Relaxed structures: P21/c HfO2(11-1) on F-43m InSb(100)

2 cells of HfO2(11-1) on 4 of InSb(100), with [101] along [001]; the film is strained by +0.7% and −2.9% in the plane and +1.1% along its normal. The learned potential PET-MAD placed the film on the substrate, for up to three pairs of terminations. DFT then relaxed up to 6 Å on each side of the interface, with the rest of the substrate held and the rest of the film rigid, and the same atoms of each slab alone.

The interface (48 Hf, 28 In, 96 O and 28 Sb atoms), relaxed in r2SCAN+rVV10:
200
Lattice="4.6157 4.6157 0 -9.2313 9.2313 0 0 0 53.76" pbc="T T F"
Sb -0.364 2.307 6.642
Sb -4.979 6.922 6.642
Sb 0.401 6.923 6.644
Sb -4.214 11.539 6.644
In -2.288 6.902 6.667
In -6.904 11.518 6.667
In -4.61 4.614 8.339
In 0.002 4.613 8.337
In -9.226 9.23 8.339
In -4.613 9.229 8.337
Sb -2.303 4.629 9.996
Sb 2.312 4.602 9.993
Sb -6.919 9.244 9.996
Sb -2.304 9.218 9.993
In -2.308 2.308 11.609
In 2.308 2.308 11.609
In -6.923 6.923 11.609
In -2.308 6.924 11.609
Sb 0 2.308 13.241
Sb -4.616 6.923 13.241
Sb 0 6.923 13.241
Sb -4.616 11.539 13.241
In 0 0 14.873
In -4.616 4.616 14.873
In 0 4.616 14.873
In -4.616 9.231 14.873
Sb -2.308 4.616 16.505
Sb 2.308 4.616 16.505
Sb -6.923 9.231 16.505
Sb -2.308 9.231 16.505
In -2.308 2.308 18.137
In 2.308 2.308 18.137
In -6.923 6.923 18.137
In -2.308 6.924 18.137
Sb 0 2.308 19.768
Sb -4.616 6.923 19.768
Sb 0 6.923 19.768
Sb -4.616 11.539 19.768
In 0 0 21.4
In -4.616 4.616 21.4
In 0 4.616 21.4
In -4.616 9.231 21.4
Sb 2.305 4.618 23.038
Sb -2.273 4.681 22.973
Sb -2.35 9.236 23.012
Sb -6.922 9.158 23.1
In -2.245 2.386 24.582
In 2.222 2.299 24.672
In -2.383 6.944 24.666
In -2.346 11.423 24.798
Sb 0.019 7.666 26.042
Sb -4.725 11.742 26.413
Sb -0.025 2.253 26.48
Sb -4.597 6.439 26.486
In 0.223 5.044 26.621
In -5.199 9.064 27.041
O -6.725 8.428 28.636
O 0.116 5.919 28.741
O -4.211 9.7 29.105
O -1.932 2.874 29.193
O -2.692 6.429 29.356
Hf -3.529 11.816 29.441
O -5.065 13.392 29.355
O -1.912 10.463 29.632
O 0.444 3.541 29.74
Hf -1.251 4.818 29.702
Hf -0.371 1.603 29.814
O -0.605 8.327 29.901
Hf -2.662 8.504 29.897
O -7.515 10.648 29.946
Hf -4.527 5.685 30.073
Hf 2.421 3.357 30.182
Hf 0.965 7.006 30.229
Hf -5.949 9.348 30.285
O 2.354 5.394 30.662
O -4.558 7.682 30.661
O -3.015 4.407 30.907
O -5.225 11.302 30.86
O -7.401 8.072 31.155
O -0.453 5.736 31.267
O -0.408 1.984 31.85
O -2.713 8.891 31.859
O 2.052 3.352 32.236
O -4.912 5.665 32.205
O 1.313 7.006 32.486
O -5.612 9.308 32.48
Hf 2.738 5.37 32.767
Hf -4.19 7.644 32.777
O -2.574 6.389 32.919
O -4.876 13.313 32.903
Hf -3.278 4.416 33.04
Hf -5.566 11.339 33.05
Hf -0.558 6.169 33.247
Hf -7.489 8.473 33.184
O -1.276 4.189 33.384
O -3.57 11.116 33.36
Hf 0.35 2.944 33.494
Hf -1.949 9.873 33.502
O -0.556 8.212 33.793
O -7.473 10.511 33.784
O 1.058 4.927 34.015
O -5.869 7.238 34.014
O -1.055 1.665 34.391
O -3.362 8.588 34.391
O -3.417 4.872 35.054
O -5.724 11.796 35.054
O -0.916 6.205 35.427
O -7.839 8.512 35.427
O 0.683 2.953 35.652
O -1.625 9.876 35.652
Hf -0.222 8.201 35.946
Hf -7.146 10.509 35.946
O 1.404 6.945 36.069
O -5.519 9.253 36.069
Hf 0.683 4.987 36.229
Hf -6.24 7.294 36.229
Hf -1.204 2.098 36.389
Hf -3.512 9.022 36.389
O 2.691 4.757 36.551
O -4.233 7.064 36.551
Hf -2.606 5.81 36.671
Hf -4.914 12.733 36.671
O -1.206 4.135 36.965
O -3.514 11.058 36.965
O 0.396 0.881 37.191
O -1.912 7.804 37.191
O -4.028 4.521 37.565
O -6.336 11.445 37.565
O 0.533 5.421 38.228
O -6.39 7.729 38.228
O -1.582 2.138 38.6
O -3.889 9.062 38.6
O -2.29 5.809 38.826
O -4.598 12.733 38.826
Hf -0.888 4.135 39.12
Hf -3.196 11.058 39.12
O 0.739 2.878 39.242
O -1.569 9.802 39.242
Hf 0.017 0.92 39.402
Hf -2.29 7.843 39.402
Hf -4.178 4.955 39.563
Hf -6.485 11.879 39.563
O -0.283 7.614 39.725
O -7.206 9.921 39.725
Hf 1.344 6.359 39.845
Hf -5.58 8.667 39.845
O 2.744 4.684 40.139
O -4.18 6.992 40.139
O -2.577 3.738 40.365
O -4.885 10.661 40.365
O -0.078 5.07 40.738
O -7.002 7.378 40.738
O -0.132 1.355 41.401
O -2.44 8.278 41.401
O 2.368 2.687 41.774
O -4.555 4.995 41.774
O 1.675 6.346 42.003
O -5.249 8.654 42.003
Hf 3.072 4.678 42.283
Hf -3.851 6.986 42.283
O -2.228 5.744 42.409
O -4.536 12.668 42.409
Hf -2.936 3.768 42.584
Hf -5.243 10.691 42.584
Hf -0.228 5.53 42.762
Hf -7.151 7.838 42.762
O -0.924 3.546 42.904
O -3.232 10.469 42.904
Hf 0.704 2.263 43.019
Hf -1.604 9.187 43.019
O -0.191 7.552 43.323
O -7.114 9.86 43.323
O 1.404 4.271 43.561
O -5.519 6.579 43.561
O -0.776 1.019 43.95
O -3.084 7.942 43.95
O -3.052 4.234 44.581
O -5.36 11.158 44.581
O -0.521 5.539 44.916
O -7.445 7.847 44.916
O 1.065 2.252 45.135
O -1.242 9.175 45.135
Hf 1.014 4.277 45.627
Hf -5.909 6.585 45.627
Hf 0.148 7.557 45.627
Hf -6.776 9.865 45.627
Hf -0.808 1.425 45.919
O 1.734 6.234 45.88
Hf -3.116 8.348 45.919
O -5.19 8.542 45.88
O 2.966 4.125 46.224
Hf -2.295 5.082 46.215
O -3.958 6.433 46.224
Hf -4.602 12.006 46.215
O -0.693 3.517 46.561
O -3.001 10.441 46.561
O -1.612 7.094 46.668
O -8.536 9.402 46.668
O -3.583 3.914 47.103
O -5.891 10.837 47.103

The strained slab of P21/c HfO2(11-1) alone (48 Hf and 96 O atoms), relaxed in r2SCAN+rVV10:
144
Lattice="4.6157 4.6157 0 -9.2313 9.2313 0 0 0 32" pbc="T T F"
O 0.06 6.041 6.806
O -6.864 8.349 6.806
O -1.901 2.847 7.235
O -4.209 9.77 7.235
O 4.11 4.116 7.356
O -2.813 6.423 7.356
O 0.446 3.513 7.687
Hf -1.226 4.861 7.693
O -1.862 10.437 7.687
Hf -3.534 11.784 7.693
Hf -0.392 1.599 7.983
O -0.631 8.325 8.05
Hf -2.7 8.523 7.983
O -7.554 10.633 8.05
Hf 2.392 3.36 8.279
Hf -4.531 5.668 8.279
Hf 0.955 6.995 8.271
Hf -5.969 9.303 8.271
O 2.355 5.387 8.771
O -4.568 7.694 8.771
O -2.985 4.402 8.99
O -5.292 11.325 8.99
O -0.445 5.694 9.328
O -7.368 8.002 9.328
O -0.429 2.012 9.954
O -2.737 8.936 9.954
O 2.012 3.37 10.341
O -4.911 5.678 10.341
O 1.296 7.006 10.59
O -5.627 9.314 10.59
Hf 2.71 5.374 10.887
Hf -4.213 7.682 10.887
O -2.582 6.405 10.986
O -4.889 13.328 10.986
Hf -3.276 4.412 11.139
Hf -5.584 11.335 11.139
Hf -0.576 6.179 11.318
Hf -7.5 8.487 11.318
O -1.285 4.201 11.502
O -3.593 11.124 11.502
Hf 0.341 2.961 11.614
Hf -1.967 9.885 11.614
O -0.569 8.218 11.893
O -7.492 10.525 11.893
O 1.044 4.938 12.128
O -5.88 7.246 12.128
O -1.064 1.672 12.497
O -3.372 8.595 12.497
O -3.426 4.879 13.16
O -5.734 11.803 13.16
O -0.926 6.212 13.533
O -7.849 8.52 13.533
O 0.673 2.96 13.758
O -1.635 9.883 13.758
Hf -0.232 8.208 14.052
Hf -7.155 10.516 14.052
O 1.394 6.952 14.175
O -5.529 9.26 14.175
Hf 0.673 4.994 14.335
Hf -6.25 7.302 14.335
Hf -1.214 2.105 14.495
Hf -3.522 9.029 14.495
O 2.681 4.764 14.658
O -4.243 7.072 14.658
Hf -2.616 5.817 14.777
Hf -4.924 12.74 14.777
O -1.216 4.142 15.072
O -3.524 11.065 15.072
O 0.387 0.888 15.298
O -1.921 7.812 15.298
O -4.038 4.529 15.671
O -6.346 11.452 15.671
O 0.524 5.428 16.334
O -6.4 7.736 16.334
O -1.591 2.145 16.706
O -3.899 9.069 16.706
O -2.3 5.816 16.932
O -4.608 12.74 16.932
Hf -0.897 4.142 17.226
Hf -3.205 11.065 17.226
O 0.729 2.885 17.348
O -1.579 9.809 17.348
Hf 0.008 0.927 17.509
Hf -2.3 7.851 17.509
Hf -4.187 4.962 17.669
Hf -6.495 11.886 17.669
O -0.293 7.621 17.831
O -7.216 9.928 17.831
Hf 1.334 6.366 17.951
Hf -5.59 8.674 17.951
O 2.734 4.691 18.245
O -4.189 6.999 18.245
O -2.587 3.745 18.471
O -4.895 10.668 18.471
O -0.088 5.077 18.844
O -7.011 7.385 18.844
O -0.142 1.362 19.507
O -2.45 8.285 19.507
O 2.359 2.694 19.88
O -4.565 5.002 19.88
O 1.665 6.353 20.109
O -5.258 8.661 20.109
Hf 3.062 4.685 20.389
Hf -3.861 6.993 20.389
O -2.238 5.752 20.515
O -4.546 12.675 20.515
Hf -2.945 3.775 20.69
Hf -5.253 10.698 20.69
Hf -0.238 5.537 20.868
Hf -7.161 7.845 20.868
O -0.934 3.553 21.01
O -3.241 10.476 21.01
Hf 0.694 2.27 21.125
Hf -1.614 9.194 21.125
O -0.201 7.559 21.43
O -7.124 9.867 21.43
O 1.395 4.278 21.667
O -5.529 6.586 21.667
O -0.786 1.026 22.056
O -3.094 7.949 22.056
O -3.062 4.241 22.687
O -5.37 11.165 22.687
O -0.531 5.546 23.022
O -7.455 7.854 23.022
O 1.056 2.259 23.241
O -1.252 9.182 23.241
Hf 1.004 4.284 23.733
Hf -5.919 6.592 23.733
Hf 0.138 7.564 23.733
Hf -6.786 9.872 23.733
Hf -0.818 1.432 24.026
O 1.724 6.242 23.986
Hf -3.125 8.355 24.026
O -5.2 8.55 23.986
O 2.956 4.132 24.33
Hf -2.304 5.089 24.322
O -3.967 6.44 24.33
Hf -4.612 12.013 24.322
O -0.703 3.524 24.667
O -3.011 10.448 24.667
O -1.622 7.101 24.774
O -8.545 9.409 24.774
O -3.593 3.921 25.21
O -5.901 10.844 25.21

The interface (48 Hf, 28 In, 96 O and 28 Sb atoms), relaxed in r2SCAN+rVV10:
200
Lattice="4.6157 4.6157 0 -9.2313 9.2313 0 0 0 56" pbc="T T F"
Sb 0.006 2.305 6.916
Sb -4.61 6.92 6.916
In 0.005 0.554 9.024
In 0.006 4.045 9.028
In -4.611 5.17 9.024
In -4.609 8.661 9.028
Sb -2.301 4.619 10.552
Sb 2.311 4.62 10.554
Sb -6.917 9.235 10.552
Sb -2.305 9.236 10.554
In -2.288 6.929 12.213
In 2.287 6.929 12.211
In -6.903 11.545 12.213
In -2.329 11.545 12.211
Sb 0 2.308 13.835
Sb -4.616 6.923 13.835
Sb 0 6.923 13.835
Sb -4.616 11.539 13.835
In 0 0 15.466
In -4.616 4.616 15.466
In 0 4.616 15.466
In -4.616 9.231 15.466
Sb -2.308 4.616 17.098
Sb 2.308 4.616 17.098
Sb -6.923 9.231 17.098
Sb -2.308 9.231 17.098
In -2.308 2.308 18.73
In 2.308 2.308 18.73
In -6.923 6.923 18.73
In -2.308 6.924 18.73
Sb 0 2.308 20.362
Sb -4.616 6.923 20.362
Sb 0 6.923 20.362
Sb -4.616 11.539 20.362
In 0 0 21.994
In -4.616 4.616 21.994
In 0 4.616 21.994
In -4.616 9.231 21.994
Sb -2.308 4.616 23.626
Sb 2.308 4.616 23.626
Sb -6.923 9.231 23.626
Sb -2.308 9.231 23.626
In -2.307 2.318 25.246
In -6.826 6.892 25.227
In -2.354 6.911 25.221
In 2.186 2.384 25.366
Sb -4.561 6.987 26.915
Sb -0.043 7.068 26.862
Sb -4.521 11.282 26.863
Sb -0.155 1.798 27
In -3.832 4.72 28.357
In 0.824 5.18 28.707
In -4.763 9.168 28.757
Sb -1.383 3.43 28.982
In 3.366 3.967 28.963
Sb -7.621 8.004 29.016
O -4.362 4.609 30.474
O -6.655 11.649 30.555
O 3.885 4.962 31.007
O 0.564 6.322 30.995
O -2.924 7.205 30.985
O -6.279 8.826 31.406
Hf -7.879 10.25 31.435
Hf -1 7.938 31.456
O -2.269 9.591 31.49
O 0.03 2.628 31.676
Hf 2.672 6.489 31.744
Hf -4.221 8.787 31.714
O -2.159 3.915 31.988
Hf -0.172 4.605 32.032
O -4.432 10.824 32.05
Hf -2.487 11.573 31.952
Hf -3.415 5.545 32.105
Hf -5.71 12.428 32.187
O 1.841 4.634 32.533
O -5.051 6.886 32.478
O -1.391 6.207 32.743
O -8.381 8.545 32.748
O -0.128 8.712 33.058
O -7.036 11.043 33.093
O -1.517 1.795 33.743
O -3.763 8.672 33.734
O -0.156 4.265 34.118
O -2.448 11.194 34.095
O -3.42 5.833 34.307
O 3.494 3.547 34.368
Hf -5.067 7.275 34.627
Hf 1.845 4.964 34.661
O 0.576 6.589 34.751
O -6.334 8.897 34.76
Hf -1.402 5.887 34.92
Hf -3.693 12.802 34.908
Hf 0.355 8.591 35.075
Hf -6.569 10.894 35.087
O 0.693 0.951 35.265
O -1.608 7.875 35.271
Hf -0.552 2.574 35.369
Hf -2.859 9.508 35.357
O -2.228 3.985 35.659
O -4.525 10.904 35.652
O 1.426 3.282 35.892
O -5.481 5.591 35.874
O 2.777 5.787 36.258
O -4.147 8.095 36.258
O -0.939 5.733 36.921
O -7.863 8.04 36.921
O 0.394 8.233 37.294
O -6.53 10.541 37.294
O -0.551 2.909 37.52
O -2.859 9.832 37.52
Hf -2.226 4.312 37.814
Hf -4.534 11.235 37.814
O 3.442 3.63 37.936
O -3.482 5.938 37.936
Hf 1.483 2.909 38.096
Hf -0.825 9.832 38.096
Hf 3.21 5.637 38.257
Hf -3.713 7.945 38.257
O 1.253 4.916 38.419
O -5.67 7.224 38.419
Hf -0.001 6.543 38.539
Hf -6.925 8.851 38.539
O 0.631 1.02 38.833
O -1.677 7.943 38.833
O -2.622 2.622 39.059
O -4.93 9.546 39.059
O -1.29 5.121 39.432
O -3.598 12.045 39.432
O 1.918 2.759 40.095
O -5.006 5.067 40.095
O 3.25 5.26 40.468
O -3.673 7.568 40.468
O -0.002 6.859 40.693
O -6.925 9.166 40.693
Hf 0.631 1.338 40.987
Hf -1.677 8.262 40.987
O -0.625 2.964 41.11
O -2.933 9.888 41.11
Hf 2.032 6.859 41.27
Hf -4.891 9.167 41.27
Hf -0.856 4.972 41.431
Hf -3.164 11.895 41.431
O -2.813 4.251 41.593
O -5.121 11.174 41.593
Hf 2.855 3.57 41.712
Hf -4.068 5.877 41.712
O 1.18 4.97 42.007
O -5.743 7.277 42.007
O -2.073 6.572 42.233
O -4.381 13.496 42.233
O 1.567 2.148 42.606
O -0.741 9.071 42.606
O 2.467 6.709 43.269
O -4.457 9.017 43.269
O -0.816 4.594 43.642
O -3.124 11.518 43.642
O 2.842 3.901 43.87
O -4.081 6.208 43.87
Hf 1.175 5.298 44.15
Hf -5.749 7.606 44.15
O -0.067 6.921 44.277
O -6.99 9.229 44.277
Hf -2.044 6.214 44.451
Hf -4.352 13.137 44.451
Hf -0.281 8.921 44.63
Hf -7.205 11.229 44.63
O 0.042 1.302 44.771
O -2.266 8.226 44.771
Hf -1.24 2.93 44.887
Hf -3.548 9.853 44.887
O -2.875 4.343 45.191
O -5.183 11.266 45.191
O 0.767 3.63 45.429
O -1.541 10.553 45.429
O 2.131 6.066 45.817
O -4.792 8.373 45.817
O -1.577 6.097 46.449
O -3.885 13.021 46.449
O -0.272 8.628 46.783
O -7.196 10.936 46.783
O -1.252 3.291 47.002
O -3.559 10.215 47.002
Hf 0.774 3.24 47.494
Hf -2.87 4.681 47.495
Hf -1.534 10.164 47.494
Hf -5.178 11.605 47.495
O 2.731 3.959 47.748
O -4.192 6.267 47.748
Hf 2.537 6.034 47.787
Hf -4.387 8.341 47.787
O 0.622 5.192 48.091
Hf -0.729 6.855 48.083
O -6.302 7.499 48.091
Hf -7.652 9.162 48.083
O 0.014 1.532 48.429
O -2.294 8.456 48.429
O 1.283 7.537 48.535
O -5.641 9.845 48.535
O -1.898 5.566 48.971
O -4.206 12.49 48.971
